Relaxed structures from a DFT study of Cu on Ge's site at the 90° Shockley partial in Ge (Fd-3m)

They can include metastable forms and reference structures, such as a clean host or a free molecule. Learned potentials proposed many of the starting structures, and made any amorphous part.

The defect in the dipole's cell (CuGe575, charge -1), relaxed in r2SCAN:
576
Lattice="19.6782 -19.7375 0.0104 21.9969 19.7375 -0.0297 0 0 16.0607" pbc="T T T"
Ge 20.506 -16.858 0.015
Ge 22.787 -16.02 0.013
Ge 15.735 -13.575 0.009
Ge 22.696 -13.562 0.008
Ge 18.052 -12.741 0.012
Ge 24.973 -12.694 0.006
Ge 11.01 -10.313 0.014
Ge 18.02 -10.273 0.008
Ge 24.944 -10.253 0.002
Ge 20.342 -9.451 0.007
Ge 20.373 -6.987 0.007
Ge 8.612 -6.15 0.008
Ge 15.73 -6.161 0.001
Ge 22.698 -6.163 0.003
Ge 29.565 -6.197 0.013
Ge 29.603 -3.758 0.012
Ge 15.833 -3.69 0.002
Ge 22.805 -3.701 0.003
Ge 36.278 -3.739 0.009
Ge 3.827 -2.88 0.021
Ge 18.205 -2.878 0.002
Ge 25.139 -2.88 -0.006
Ge 18.526 -0.424 0.009
Ge 1.131 0.413 0.033
Ge 20.863 0.417 -0.009
Ge 35.523 2.804 -0.01
Ge 7.676 2.919 -0.005
Ge 21.157 2.871 0.001
Ge 14.36 3.025 0.016
Ge 30.657 3.522 0.027
Ge 23.507 3.696 0.001
Ge 37.824 3.696 -0.013
Ge 16.662 3.774 0.003
Ge 30.666 6.043 0.014
Ge 16.72 6.212 0.006
Ge 23.613 6.159 -0.002
Ge 33.004 6.915 -0.01
Ge 19.026 7.014 -0.002
Ge 25.957 6.963 0.001
Ge 25.984 9.434 -0.003
Ge 12.157 9.472 -0.014
Ge 19.043 9.463 0.002
Ge 28.319 10.248 0.008
Ge 14.452 10.283 0.022
Ge 21.349 10.285 -0.007
Ge 21.309 12.743 -0.008
Ge 28.29 12.729 -0.005
Ge 16.701 13.555 -0.002
Ge 23.617 13.563 -0.011
Ge 23.519 16.024 -0.011
Ge 18.875 16.84 -0.008
Ge 31.797 -2.738 0.102
Ge 3.497 -0.415 0.082
Ge 7.953 0.449 0.071
Ge 14.417 12.722 0.056
Ge 13.926 0.646 0.275
Cu 32.5 -0.529 0.667
Ge 11.607 0.653 1.304
Ge 34.655 -0.463 1.819
Ge 11.045 3.006 1.841
Ge 12.197 -6.088 1.942
Ge 12.233 -3.58 1.875
Ge 24.355 0.397 1.938
Ge 8.719 7.076 1.937
Ge 17.044 -16.856 2.019
Ge 19.338 -16.018 2.023
Ge 19.235 -13.56 2.017
Ge 26.127 -13.523 1.998
Ge 14.507 -12.805 2.017
Ge 21.537 -12.734 2.014
Ge 14.502 -10.306 2.009
Ge 21.501 -10.276 2.011
Ge 28.379 -10.237 1.98
Ge 16.84 -9.466 2.019
Ge 30.692 -9.473 2.002
Ge 9.84 -9.449 2.022
Ge 23.803 -9.441 2.011
Ge 16.874 -6.985 2.021
Ge 23.83 -6.991 2.011
Ge 30.687 -7.05 2.006
Ge 9.844 -6.936 2.01
Ge 19.218 -6.17 2.017
Ge 26.138 -6.175 2.002
Ge 5.033 -3.693 2.034
Ge 19.326 -3.701 2.02
Ge 26.223 -3.725 2.009
Ge 21.676 -2.875 2.009
Ge 28.531 -2.935 2.031
Ge 35.16 -2.879 2.017
Ge 7.355 -2.83 2.043
Ge 14.677 -2.816 1.987
Ge 28.913 -0.493 1.982
Ge 21.977 -0.421 1.991
Ge 17.494 0.427 2.038
Ge 39.366 0.418 1.988
Ge 4.268 2.887 2.014
Ge 17.72 2.886 2.014
Ge 24.668 2.852 1.994
Ge 34.194 3.505 1.997
Ge 27.068 3.626 1.987
Ge 20.043 3.708 2.009
Ge 6.512 3.771 1.98
Ge 13.273 3.904 1.996
Ge 34.166 6.03 1.993
Ge 27.135 6.11 1.995
Ge 20.146 6.166 2.005
Ge 13.299 6.311 2.009
Ge 29.501 6.894 2.029
Ge 15.606 7.05 2.012
Ge 22.468 6.993 2.003
Ge 29.512 9.405 2.01
Ge 15.605 9.48 2.021
Ge 22.498 9.456 2.003
Ge 17.899 10.297 2.006
Ge 24.822 10.275 2.001
Ge 17.853 12.742 2.004
Ge 24.793 12.743 2
Ge 20.145 13.562 2
Ge 27.115 13.574 2.001
Ge 20.042 16.012 1.994
Ge 22.324 16.848 1.993
Ge 22.016 19.311 2.002
Ge 32.949 -6.175 2.07
Ge 32.877 -3.719 2.08
Ge 15.179 -0.383 2.084
Ge 4.673 0.434 2.088
Ge 31.777 2.622 2.069
Ge 7.087 -0.356 2.196
Ge 31.274 0.135 2.516
Ge 11.744 -0.356 3.607
Ge 35.813 0.369 3.844
Ge 11.13 -2.766 3.909
Ge 27.7 0.351 3.929
Ge 9.889 3.859 3.862
Ge 9.875 6.284 3.921
Ge 20.514 -16.852 4.031
Ge 22.793 -16.011 4.031
Ge 15.736 -13.581 4.021
Ge 22.692 -13.56 4.023
Ge 18.053 -12.748 4.023
Ge 24.979 -12.727 4.016
Ge 11.006 -10.318 4.025
Ge 18.023 -10.282 4.021
Ge 24.939 -10.283 4.014
Ge 20.343 -9.459 4.019
Ge 27.231 -9.462 3.998
Ge 13.333 -9.438 4.007
Ge 20.375 -6.998 4.019
Ge 27.233 -7.035 4.01
Ge 13.349 -6.93 3.985
Ge 29.542 -6.298 4.014
Ge 22.693 -6.167 4.016
Ge 8.682 -6.063 4.028
Ge 15.711 -6.133 4.026
Ge 29.557 -3.893 4.028
Ge 22.795 -3.71 4.015
Ge 36.297 -3.74 4.01
Ge 15.787 -3.649 4.034
Ge 8.67 -3.539 4.022
Ge 3.798 -2.89 4.03
Ge 18.181 -2.862 4.029
Ge 25.116 -2.89 4.01
Ge 3.478 -0.424 4.036
Ge 25.371 -0.437 3.981
Ge 38.203 -0.43 3.959
Ge 1.151 0.422 4.012
Ge 20.876 0.416 4.031
Ge 28.178 2.784 4.031
Ge 35.509 2.828 3.993
Ge 14.296 2.913 3.98
Ge 21.168 2.872 4.013
Ge 7.624 3.018 4.014
Ge 16.607 3.719 4.016
Ge 23.52 3.694 3.999
Ge 37.822 3.692 3.993
Ge 16.697 6.175 4.016
Ge 23.624 6.162 4.004
Ge 33.001 6.906 4.005
Ge 19.008 6.991 4.01
Ge 25.971 6.97 3.997
Ge 12.161 7.082 4.013
Ge 19.032 9.444 4.007
Ge 12.151 9.502 4.018
Ge 26.003 9.451 4.001
Ge 14.454 10.285 4.025
Ge 21.338 10.273 4.01
Ge 28.343 10.281 4.007
Ge 14.426 12.717 4.041
Ge 21.301 12.73 4.006
Ge 28.338 12.782 4.002
Ge 16.706 13.554 4.016
Ge 23.605 13.552 4.004
Ge 23.5 16.01 3.999
Ge 18.881 16.851 3.996
Ge 18.502 -0.407 4.085
Ge 14.037 0.449 4.062
Ge 30.635 3.491 4.098
Ge 30.658 6.025 4.057
Ge 31.782 -2.983 4.184
Ge 8.055 0.628 4.299
Ge 31.198 -0.657 4.849
Ge 10.364 0.643 5.341
Ge 28.878 -0.651 5.801
Ge 10.926 2.985 5.87
Ge 17.026 -16.864 6.036
Ge 19.326 -16.029 6.039
Ge 19.227 -13.569 6.035
Ge 26.125 -13.51 6.038
Ge 14.554 -12.746 6.027
Ge 21.53 -12.743 6.033
Ge 14.526 -10.267 6.014
Ge 21.491 -10.286 6.03
Ge 28.385 -10.254 6
Ge 9.838 -9.455 6.033
Ge 23.794 -9.459 6.022
Ge 30.684 -9.454 6.036
Ge 16.859 -9.449 6.025
Ge 16.888 -6.979 6.022
Ge 23.811 -7.012 6.025
Ge 30.679 -7.033 6.043
Ge 9.842 -6.947 6.032
Ge 19.229 -6.167 6.024
Ge 26.115 -6.209 6.018
Ge 12.19 -6.096 6.008
Ge 26.168 -3.775 6.025
Ge 5.015 -3.715 6.027
Ge 19.338 -3.704 6.024
Ge 12.219 -3.591 5.984
Ge 28.467 -3.033 6.015
Ge 21.684 -2.874 6.023
Ge 35.173 -2.914 6.026
Ge 7.317 -2.827 6.018
Ge 21.989 -0.422 6.031
Ge 34.915 -0.444 5.953
Ge 24.326 0.418 6.007
Ge 39.374 0.411 5.957
Ge 4.273 2.898 6.028
Ge 17.706 2.88 6.027
Ge 24.64 2.87 6.018
Ge 13.235 3.749 5.996
Ge 20.039 3.701 6.017
Ge 27.016 3.67 6.012
Ge 34.319 3.662 6.025
Ge 6.522 3.793 6.043
Ge 27.115 6.141 6.015
Ge 34.231 6.136 6.014
Ge 13.268 6.196 6.004
Ge 20.142 6.163 6.017
Ge 29.475 6.931 6.032
Ge 15.571 7.009 6.02
Ge 22.469 6.983 6.013
Ge 8.733 7.05 5.956
Ge 22.497 9.446 6.013
Ge 29.502 9.428 6.017
Ge 15.586 9.453 6.03
Ge 17.891 10.262 6.015
Ge 24.821 10.26 6.01
Ge 17.859 12.706 6.006
Ge 24.787 12.728 6.008
Ge 20.143 13.559 6.012
Ge 27.107 13.555 6.007
Ge 20.047 16.016 6.004
Ge 22.333 16.849 6.008
Ge 22.054 19.319 5.992
Ge 32.978 -6.255 6.08
Ge 32.953 -3.835 6.13
Ge 14.631 -2.814 6.067
Ge 6.809 -0.386 6.126
Ge 4.506 0.43 6.066
Ge 17.322 0.434 6.095
Ge 31.997 2.785 6.129
Ge 14.896 -0.345 6.202
Ge 32.645 0.389 6.475
Ge 10.232 -0.389 7.62
Ge 10.85 -2.804 7.916
Ge 27.913 0.343 7.876
Ge 36.044 0.372 7.939
Ge 9.892 3.843 7.911
Ge 20.511 -16.856 8.047
Ge 22.791 -16.018 8.045
Ge 15.736 -13.569 8.042
Ge 22.698 -13.559 8.04
Ge 18.054 -12.739 8.044
Ge 24.976 -12.692 8.037
Ge 11.007 -10.304 8.045
Ge 18.02 -10.271 8.04
Ge 24.948 -10.249 8.033
Ge 13.343 -9.459 8.024
Ge 20.342 -9.45 8.037
Ge 27.249 -9.43 8.008
Ge 13.375 -6.969 8
Ge 20.371 -6.987 8.038
Ge 27.269 -6.99 8.025
Ge 15.729 -6.16 8.032
Ge 22.695 -6.163 8.034
Ge 29.577 -6.188 8.047
Ge 8.611 -6.15 8.037
Ge 36.32 -3.789 8.011
Ge 8.527 -3.672 8.028
Ge 15.831 -3.689 8.033
Ge 22.797 -3.701 8.036
Ge 18.202 -2.876 8.032
Ge 25.127 -2.878 8.028
Ge 18.524 -0.423 8.039
Ge 25.5 -0.432 7.968
Ge 38.351 -0.434 7.993
Ge 20.86 0.42 8.018
Ge 28.206 2.808 7.988
Ge 35.527 2.812 8.036
Ge 7.676 2.917 8.025
Ge 21.153 2.873 8.03
Ge 14.36 3.025 8.045
Ge 23.503 3.698 8.027
Ge 37.829 3.702 8.026
Ge 16.661 3.777 8.031
Ge 30.65 6.077 8.037
Ge 16.717 6.217 8.032
Ge 23.611 6.16 8.026
Ge 9.867 6.266 7.965
Ge 32.999 6.928 8.019
Ge 12.165 7.043 8.007
Ge 19.026 7.014 8.026
Ge 25.955 6.965 8.026
Ge 25.982 9.435 8.024
Ge 12.158 9.464 8.015
Ge 19.043 9.462 8.027
Ge 28.318 10.246 8.029
Ge 14.458 10.263 8.048
Ge 21.349 10.283 8.022
Ge 21.311 12.74 8.02
Ge 28.29 12.728 8.02
Ge 16.719 13.514 8.013
Ge 23.618 13.56 8.018
Ge 23.519 16.02 8.016
Ge 18.895 16.835 8.016
Ge 29.611 -3.743 8.056
Ge 3.827 -2.883 8.05
Ge 3.508 -0.417 8.113
Ge 1.149 0.415 8.065
Ge 7.952 0.448 8.102
Ge 30.624 3.576 8.057
Ge 14.432 12.694 8.08
Ge 31.924 -2.976 8.173
Ge 13.928 0.646 8.305
Ge 32.507 -0.641 8.732
Ge 11.608 0.651 9.335
Ge 34.81 -0.634 9.778
Ge 12.233 -3.578 9.905
Ge 11.046 3.004 9.871
Ge 19.237 -13.559 10.048
Ge 26.127 -13.527 10.029
Ge 14.504 -12.801 10.048
Ge 21.538 -12.732 10.045
Ge 14.5 -10.304 10.04
Ge 21.503 -10.274 10.041
Ge 28.377 -10.246 10.012
Ge 16.838 -9.466 10.049
Ge 30.69 -9.489 10.031
Ge 23.805 -9.438 10.042
Ge 30.681 -7.071 10.039
Ge 23.832 -6.986 10.04
Ge 9.843 -6.933 10.041
Ge 19.216 -6.17 10.047
Ge 26.141 -6.168 10.032
Ge 12.196 -6.085 9.973
Ge 26.232 -3.714 10.034
Ge 35.222 -3.026 10.044
Ge 21.668 -2.874 10.04
Ge 14.677 -2.814 10.018
Ge 28.803 -0.453 9.993
Ge 21.962 -0.418 10.025
Ge 24.331 0.407 9.978
Ge 39.388 0.418 10.017
Ge 4.269 2.884 10.045
Ge 17.72 2.89 10.044
Ge 24.657 2.859 10.024
Ge 34.173 3.52 10.031
Ge 27.053 3.641 10.021
Ge 20.044 3.71 10.042
Ge 6.512 3.768 10.01
Ge 13.274 3.902 10.027
Ge 34.16 6.042 10.022
Ge 27.128 6.122 10.026
Ge 20.145 6.169 10.037
Ge 13.3 6.309 10.04
Ge 15.608 7.048 10.045
Ge 22.468 6.993 10.035
Ge 8.717 7.069 9.967
Ge 29.506 9.419 10.039
Ge 22.497 9.455 10.034
Ge 17.903 10.287 10.037
Ge 24.822 10.273 10.032
Ge 17.861 12.729 10.037
Ge 24.793 12.741 10.031
Ge 20.15 13.557 10.031
Ge 27.116 13.57 10.031
Ge 20.047 16.007 10.026
Ge 22.329 16.844 10.024
Ge 22.031 19.308 10.029
Ge 17.05 -16.857 10.053
Ge 19.343 -16.017 10.055
Ge 9.838 -9.443 10.054
Ge 16.872 -6.985 10.052
Ge 32.969 -6.276 10.125
Ge 5.032 -3.696 10.064
Ge 19.321 -3.701 10.051
Ge 28.546 -2.914 10.071
Ge 7.354 -2.831 10.074
Ge 15.181 -0.382 10.116
Ge 4.676 0.432 10.121
Ge 17.496 0.43 10.07
Ge 31.707 2.758 10.133
Ge 29.491 6.916 10.06
Ge 15.607 9.477 10.058
Ge 32.951 -3.857 10.182
Ge 7.089 -0.358 10.228
Ge 31.096 0.351 10.431
Ge 11.743 -0.356 11.638
Ge 11.129 -2.766 11.941
Ge 35.795 0.348 11.868
Ge 9.89 3.856 11.893
Ge 15.729 -13.59 12.05
Ge 24.978 -12.727 12.046
Ge 24.939 -10.283 12.045
Ge 20.341 -9.461 12.049
Ge 27.231 -9.462 12.027
Ge 13.333 -9.435 12.038
Ge 20.374 -6.998 12.048
Ge 27.233 -7.035 12.038
Ge 13.349 -6.928 12.015
Ge 29.541 -6.298 12.041
Ge 22.693 -6.165 12.046
Ge 22.796 -3.707 12.04
Ge 25.116 -2.883 12.034
Ge 25.359 -0.427 12.017
Ge 38.197 -0.436 11.963
Ge 1.151 0.42 12.045
Ge 27.678 0.372 11.982
Ge 35.49 2.814 12.012
Ge 14.296 2.914 12.012
Ge 21.168 2.873 12.046
Ge 7.625 3.015 12.045
Ge 16.608 3.72 12.049
Ge 23.52 3.695 12.038
Ge 37.809 3.68 12.018
Ge 23.624 6.163 12.038
Ge 9.875 6.28 11.951
Ge 32.997 6.912 12.04
Ge 19.008 6.993 12.045
Ge 25.971 6.971 12.035
Ge 12.162 7.078 12.044
Ge 19.031 9.447 12.046
Ge 26.002 9.452 12.035
Ge 21.338 10.272 12.043
Ge 28.343 10.282 12.043
Ge 21.3 12.73 12.042
Ge 28.337 12.782 12.036
Ge 23.605 13.55 12.037
Ge 23.498 16.008 12.033
Ge 18.893 16.847 12.033
Ge 20.517 -16.854 12.061
Ge 22.794 -16.012 12.061
Ge 22.692 -13.56 12.053
Ge 18.048 -12.753 12.053
Ge 11.006 -10.314 12.056
Ge 18.02 -10.286 12.051
Ge 8.681 -6.063 12.061
Ge 15.711 -6.132 12.057
Ge 29.571 -3.893 12.055
Ge 36.322 -3.772 12.084
Ge 15.786 -3.648 12.065
Ge 8.669 -3.539 12.054
Ge 3.798 -2.893 12.063
Ge 18.18 -2.861 12.061
Ge 3.478 -0.426 12.068
Ge 18.503 -0.406 12.12
Ge 14.037 0.45 12.094
Ge 20.878 0.418 12.071
Ge 28.17 2.807 12.062
Ge 30.643 6.071 12.1
Ge 16.698 6.175 12.051
Ge 12.153 9.497 12.05
Ge 14.461 10.267 12.075
Ge 14.437 12.693 12.114
Ge 16.716 13.528 12.055
Ge 31.801 -2.995 12.194
Ge 30.611 3.569 12.172
Ge 8.055 0.626 12.331
Ge 31.285 -0.63 12.718
Ge 10.364 0.642 13.374
Ge 28.958 -0.646 13.781
Ge 10.925 2.986 13.901
Ge 14.523 -10.276 14.043
Ge 28.386 -10.252 14.03
Ge 26.117 -6.201 14.044
Ge 12.19 -6.096 14.04
Ge 26.177 -3.764 14.042
Ge 12.219 -3.59 14.015
Ge 28.477 -3.021 14.035
Ge 34.908 -0.452 13.973
Ge 39.343 0.405 13.986
Ge 13.235 3.75 14.029
Ge 34.221 6.111 14.042
Ge 13.268 6.197 14.037
Ge 22.469 6.983 14.047
Ge 8.734 7.052 13.985
Ge 22.497 9.446 14.047
Ge 24.821 10.261 14.045
Ge 24.787 12.729 14.041
Ge 20.14 13.561 14.047
Ge 27.107 13.554 14.042
Ge 20.045 16.018 14.049
Ge 22.332 16.85 14.043
Ge 22.035 19.317 14.017
Ge 17.021 -16.869 14.06
Ge 19.322 -16.033 14.065
Ge 19.224 -13.572 14.064
Ge 26.125 -13.509 14.068
Ge 14.545 -12.759 14.056
Ge 21.528 -12.744 14.062
Ge 21.491 -10.287 14.06
Ge 9.838 -9.456 14.067
Ge 16.855 -9.453 14.055
Ge 23.793 -9.458 14.051
Ge 30.686 -9.451 14.064
Ge 16.888 -6.981 14.052
Ge 23.813 -7.009 14.053
Ge 30.679 -7.028 14.073
Ge 9.843 -6.947 14.064
Ge 19.229 -6.168 14.054
Ge 32.966 -6.214 14.125
Ge 5.015 -3.715 14.059
Ge 19.34 -3.705 14.054
Ge 21.688 -2.874 14.053
Ge 35.146 -2.913 14.056
Ge 7.317 -2.826 14.05
Ge 14.631 -2.814 14.099
Ge 22 -0.422 14.07
Ge 4.504 0.43 14.098
Ge 17.321 0.433 14.128
Ge 24.343 0.413 14.058
Ge 31.976 2.71 14.133
Ge 4.273 2.898 14.058
Ge 17.707 2.879 14.059
Ge 24.646 2.868 14.055
Ge 34.29 3.628 14.052
Ge 20.04 3.701 14.051
Ge 27.024 3.667 14.059
Ge 6.523 3.793 14.073
Ge 27.118 6.14 14.054
Ge 20.143 6.164 14.051
Ge 29.476 6.938 14.085
Ge 15.573 7.005 14.059
Ge 15.588 9.448 14.077
Ge 29.501 9.432 14.061
Ge 17.889 10.268 14.057
Ge 17.853 12.714 14.062
Ge 32.895 -3.78 14.213
Ge 6.807 -0.386 14.159
Ge 14.895 -0.345 14.234
Ge 32.631 0.283 14.512
Ge 10.232 -0.389 15.651
Ge 10.851 -2.805 15.947
Ge 28.008 0.312 15.908
Ge 9.891 3.846 15.942
Ge 27.244 -9.433 16.036
Ge 13.376 -6.972 16.03
Ge 25.56 -0.44 16.001
Ge 38.315 -0.435 16.028
Ge 35.996 0.361 16
Ge 28.233 2.786 16.023
Ge 9.867 6.27 15.995
Ge 12.164 7.049 16.039
Ge 13.344 -9.463 16.053
Ge 27.261 -6.995 16.051
Ge 8.528 -3.672 16.058
